Relaxed crystal structures

CaAu3Cd2 (P63/mmc), relaxed in r2SCAN:
{"group": "P6_3/mmc", "cell": {"a": 4.728, "c": 13.02}, "sites": [["Ca", "2b", 0, 0, 0.25], ["Au", "2a", 0, 0, 0], ["Au", "4f", "1/3", "2/3", 0.1405], ["Cd", "4f", "1/3", "2/3", 0.5801]]}

BaAuSb (P63/mmc), relaxed in r2SCAN:
{"group": "P6_3/mmc", "cell": {"a": 4.801, "c": 9.418}, "sites": [["Ba", "2a", 0, 0, 0], ["Au", "2c", "1/3", "2/3", 0.25], ["Sb", "2d", "1/3", "2/3", 0.75]]}

CaAuSb (P63/mmc), relaxed in r2SCAN:
{"group": "P6_3/mmc", "cell": {"a": 4.651, "c": 8.211}, "sites": [["Ca", "2a", 0, 0, 0], ["Au", "2c", "1/3", "2/3", 0.25], ["Sb", "2d", "1/3", "2/3", 0.75]]}

CsLaAu2Sb2 (P63/mmc), relaxed in r2SCAN:
{"group": "P6_3/mmc", "cell": {"a": 4.717, "c": 20.014}, "sites": [["La", "2a", 0, 0, 0], ["Cs", "2b", 0, 0, 0.25], ["Sb", "4f", "1/3", "2/3", 0.1054], ["Au", "4f", "2/3", "1/3", 0.095]]}

KLaAu2Sb2 (P63/mmc), relaxed in r2SCAN:
{"group": "P6_3/mmc", "cell": {"a": 4.694, "c": 18.577}, "sites": [["La", "2a", 0, 0, 0], ["K", "2b", 0, 0, 0.25], ["Sb", "4f", "1/3", "2/3", 0.1127], ["Au", "4f", "2/3", "1/3", 0.1057]]}

CsLaAu2As2 (P63/mmc), relaxed in r2SCAN:
{"group": "P6_3/mmc", "cell": {"a": 4.492, "c": 19.226}, "sites": [["La", "2a", 0, 0, 0], ["Cs", "2b", 0, 0, 0.25], ["As", "4f", "1/3", "2/3", 0.0997], ["Au", "4f", "2/3", "1/3", 0.1043]]}

CsLaAu2Bi2 (P63/mmc), relaxed in r2SCAN:
{"group": "P6_3/mmc", "cell": {"a": 4.836, "c": 20.215}, "sites": [["La", "2a", 0, 0, 0], ["Cs", "2b", 0, 0, 0.25], ["Bi", "4f", "1/3", "2/3", 0.1098], ["Au", "4f", "2/3", "1/3", 0.0864]]}

CsLuAu2Sb2 (P63/mmc), relaxed in r2SCAN:
{"group": "P6_3/mmc", "cell": {"a": 4.615, "c": 19.538}, "sites": [["Lu", "2a", 0, 0, 0], ["Cs", "2b", 0, 0, 0.25], ["Sb", "4f", "1/3", "2/3", 0.1053], ["Au", "4f", "2/3", "1/3", 0.0758]]}

CsScAu2Sb2 (P63/mmc), relaxed in r2SCAN:
{"group": "P6_3/mmc", "cell": {"a": 4.578, "c": 19.3}, "sites": [["Sc", "2a", 0, 0, 0], ["Cs", "2b", 0, 0, 0.25], ["Sb", "4f", "1/3", "2/3", 0.1036], ["Au", "4f", "2/3", "1/3", 0.0707]]}

CsThAu2Sb2 (P63/mmc), relaxed in r2SCAN:
{"group": "P6_3/mmc", "cell": {"a": 4.627, "c": 20.499}, "sites": [["Th", "2a", 0, 0, 0], ["Cs", "2b", 0, 0, 0.25], ["Sb", "4f", "1/3", "2/3", 0.1103], ["Au", "4f", "2/3", "1/3", 0.0821]]}

CsLuAu2Sb2 (P63/mmc), relaxed in PBEsol:
{"group": "P6_3/mmc", "cell": {"a": 4.593, "c": 19.04}, "sites": [["Lu", "2a", 0, 0, 0], ["Cs", "2b", 0, 0, 0.25], ["Sb", "4f", "1/3", "2/3", 0.1062], ["Au", "4f", "2/3", "1/3", 0.0743]]}

CsLuAu2Sb2 (P-3m1), relaxed in r2SCAN:
{"group": "P-3m1", "cell": {"a": 4.612, "c": 9.801}, "sites": [["Lu", "1a", 0, 0, 0], ["Cs", "1b", 0, 0, 0.5], ["Sb", "2d", "1/3", "2/3", 0.2105], ["Au", "2d", "2/3", "1/3", 0.1512]]}

CsLuAu2Sb2 (P63/mmc), relaxed in r2SCAN:
{"group": "P6_3/mmc", "cell": {"a": 4.547, "c": 20.234}, "sites": [["Cs", "2a", 0, 0, 0], ["Lu", "2b", 0, 0, 0.25], ["Sb", "4f", "1/3", "2/3", 0.1413], ["Au", "4f", "2/3", "1/3", 0.176]]}
